Relaxed structures: P4/nmm LaOBr(001) on R3m InSe(0001)

5 cells of LaOBr(001) on 6 of InSe(0001), with [100] along [1-210]; the film is strained by +0.9% and −2.9% in the plane and +1.9% along its normal. The learned potential PET-MAD placed the film on the substrate, for up to three pairs of terminations. DFT then relaxed up to 6 Å on each side of the interface, with the rest of the substrate held and the rest of the film rigid, and the same atoms of each slab alone.

The interface (30 Br, 36 In, 30 La, 30 O and 36 Se atoms), relaxed in r2SCAN+rVV10:
162
Lattice="4.022 0 0 0 20.8989 0 0 0 60.48" pbc="T T F"
Se 0.005 0.006 7.133
Se 2.016 3.489 7.133
Se 0.005 6.972 7.133
Se 2.016 10.455 7.133
Se 0.005 13.938 7.133
Se 2.016 17.422 7.133
In 0.005 2.328 8.406
In 2.016 5.812 8.406
In 0.005 9.295 8.406
In 2.016 12.778 8.406
In 0.005 16.261 8.406
In 2.016 19.744 8.406
In 0 2.322 11.201
In 2.011 5.805 11.201
In 0 9.288 11.201
In 2.011 12.772 11.201
In 0 16.255 11.201
In 2.011 19.738 11.201
Se 0 0 12.472
Se 2.011 3.483 12.472
Se 0 6.966 12.472
Se 2.011 10.45 12.472
Se 0 13.933 12.472
Se 2.011 17.416 12.472
Se 0 2.322 15.576
Se 2.011 5.805 15.576
Se 0 9.288 15.576
Se 2.011 12.772 15.576
Se 0 16.255 15.576
Se 2.011 19.738 15.576
In 2.011 1.161 16.846
In 0 4.644 16.846
In 2.011 8.127 16.846
In 0 11.611 16.846
In 2.011 15.094 16.846
In 0 18.577 16.846
In 2.011 1.161 19.634
In 0 4.644 19.634
In 2.011 8.127 19.634
In 0 11.611 19.634
In 2.011 15.094 19.634
In 0 18.577 19.634
Se 0 2.322 20.904
Se 2.011 5.805 20.904
Se 0 9.288 20.904
Se 2.011 12.772 20.904
Se 0 16.255 20.904
Se 2.011 19.738 20.904
Se 2.011 1.161 24.008
Se 0 4.644 24.008
Se 2.011 8.127 24.008
Se 0 11.611 24.008
Se 2.011 15.094 24.008
Se 0 18.577 24.008
In 4.02 -0.002 25.257
In 2.013 3.485 25.277
In 4.02 6.965 25.288
In 2.013 10.452 25.288
In 4.02 13.933 25.269
In 2.013 17.419 25.259
In 3.999 13.936 28.048
In 2.03 17.43 28.025
In 4 20.883 28.021
In 2.024 3.474 28.066
In 4.01 6.951 28.092
In 2.023 10.456 28.093
Se 1.983 1.128 29.286
Se 1.983 15.117 29.287
Se 0.026 18.572 29.294
Se 0.019 4.615 29.357
Se 1.995 8.125 29.361
Se 0.016 11.634 29.357
Br 2.757 6.047 32.642
Br 2.755 10.212 32.643
Br 2.82 1.885 32.687
Br 2.822 14.372 32.69
Br 2.719 18.577 32.679
La 0.766 3.956 34.244
La 0.762 8.129 34.232
La 0.767 12.302 34.245
La 0.763 16.486 34.262
La 0.763 20.67 34.261
O 0.762 6.044 35.445
O 0.762 10.214 35.445
O 0.769 1.864 35.459
O 2.777 3.958 35.469
O 2.773 8.129 35.459
O 2.777 12.3 35.471
O 0.77 14.394 35.46
O 2.774 16.487 35.479
O 0.758 18.579 35.465
O 2.774 20.67 35.477
La 2.778 1.868 36.677
La 2.774 6.045 36.669
La 2.774 10.213 36.669
La 2.777 14.39 36.678
La 2.772 18.579 36.686
Br 0.764 3.949 38.193
Br 0.764 8.129 38.193
Br 0.764 12.309 38.193
Br 0.764 16.489 38.193
Br 0.764 20.668 38.193
Br 2.775 1.859 40.273
Br 2.775 6.039 40.273
Br 2.775 10.219 40.273
Br 2.775 14.399 40.273
Br 2.775 18.578 40.273
La 0.764 3.95 41.788
La 0.764 8.129 41.788
La 0.764 12.309 41.788
La 0.764 16.489 41.788
La 0.764 20.669 41.788
O 0.764 1.86 42.998
O 2.775 3.95 43.008
O 0.764 6.039 42.998
O 2.775 8.129 43.008
O 0.764 10.219 42.998
O 2.775 12.309 43.008
O 0.764 14.399 42.998
O 2.775 16.489 43.008
O 0.764 18.579 42.998
O 2.775 20.669 43.008
La 2.775 1.859 44.218
La 2.775 6.039 44.218
La 2.775 10.219 44.218
La 2.775 14.399 44.218
La 2.775 18.579 44.218
Br 0.764 3.949 45.733
Br 0.764 8.129 45.733
Br 0.764 12.309 45.733
Br 0.764 16.489 45.733
Br 0.764 20.668 45.733
Br 2.775 1.859 47.813
Br 2.775 6.039 47.813
Br 2.775 10.219 47.813
Br 2.775 14.399 47.813
Br 2.775 18.578 47.813
La 0.766 3.952 49.321
La 0.766 8.132 49.321
La 0.766 12.312 49.321
La 0.766 16.491 49.321
La 0.766 20.671 49.321
O 0.768 1.86 50.539
O 2.781 3.952 50.548
O 0.768 6.04 50.539
O 2.781 8.131 50.548
O 0.768 10.22 50.539
O 2.781 12.311 50.548
O 0.768 14.4 50.539
O 2.781 16.491 50.548
O 0.768 18.579 50.539
O 2.781 20.671 50.548
La 2.777 1.859 51.759
La 2.777 6.039 51.759
La 2.777 10.219 51.759
La 2.777 14.399 51.759
La 2.777 18.578 51.759
Br 0.762 3.952 53.362
Br 0.762 8.131 53.362
Br 0.762 12.311 53.362
Br 0.762 16.491 53.362
Br 0.762 20.671 53.362

The strained slab of P4/nmm LaOBr(001) alone (30 Br, 30 La and 30 O atoms), relaxed in r2SCAN+rVV10:
90
Lattice="4.022 0 0 0 20.8989 0 0 0 34.56" pbc="T T F"
Br 2.773 1.86 6.925
Br 2.773 6.039 6.925
Br 2.773 10.219 6.924
Br 2.773 14.399 6.924
Br 2.773 18.578 6.925
La 0.762 3.949 8.527
La 0.762 8.129 8.527
La 0.762 12.309 8.527
La 0.763 16.488 8.527
La 0.762 20.668 8.527
O 0.763 1.86 9.732
O 2.774 3.949 9.748
O 0.763 6.04 9.732
O 2.774 8.129 9.748
O 0.763 10.219 9.732
O 2.774 12.308 9.748
O 0.763 14.399 9.732
O 2.773 16.488 9.748
O 0.763 18.578 9.732
O 2.774 20.668 9.748
La 2.774 1.86 10.955
La 2.773 6.039 10.955
La 2.773 10.219 10.954
La 2.773 14.399 10.955
La 2.774 18.579 10.955
Br 0.763 3.948 12.471
Br 0.763 8.128 12.471
Br 0.763 12.308 12.471
Br 0.763 16.488 12.471
Br 0.763 20.668 12.471
Br 2.774 1.859 14.552
Br 2.774 6.038 14.552
Br 2.774 10.218 14.552
Br 2.774 14.398 14.552
Br 2.774 18.578 14.552
La 0.763 3.949 16.067
La 0.763 8.129 16.067
La 0.763 12.308 16.067
La 0.763 16.488 16.067
La 0.763 20.668 16.067
O 0.763 1.859 17.277
O 2.774 3.949 17.287
O 0.763 6.039 17.277
O 2.774 8.129 17.287
O 0.763 10.218 17.277
O 2.774 12.308 17.287
O 0.763 14.398 17.277
O 2.774 16.488 17.287
O 0.763 18.578 17.277
O 2.774 20.668 17.287
La 2.774 1.859 18.497
La 2.774 6.038 18.497
La 2.774 10.218 18.497
La 2.774 14.398 18.497
La 2.774 18.578 18.497
Br 0.763 3.948 20.011
Br 0.763 8.128 20.011
Br 0.763 12.308 20.011
Br 0.763 16.488 20.011
Br 0.763 20.668 20.011
Br 2.774 1.859 22.092
Br 2.774 6.038 22.092
Br 2.774 10.218 22.092
Br 2.774 14.398 22.092
Br 2.774 18.578 22.092
La 0.764 3.951 23.6
La 0.764 8.131 23.6
La 0.764 12.311 23.6
La 0.764 16.491 23.6
La 0.764 20.67 23.6
O 0.766 1.859 24.817
O 2.779 3.951 24.827
O 0.766 6.039 24.817
O 2.779 8.131 24.827
O 0.766 10.219 24.817
O 2.779 12.31 24.827
O 0.766 14.399 24.817
O 2.779 16.49 24.827
O 0.766 18.578 24.817
O 2.779 20.67 24.827
La 2.775 1.859 26.038
La 2.775 6.038 26.038
La 2.775 10.218 26.038
La 2.775 14.398 26.038
La 2.775 18.578 26.038
Br 0.76 3.951 27.641
Br 0.76 8.13 27.641
Br 0.76 12.31 27.641
Br 0.76 16.49 27.641
Br 0.76 20.67 27.641
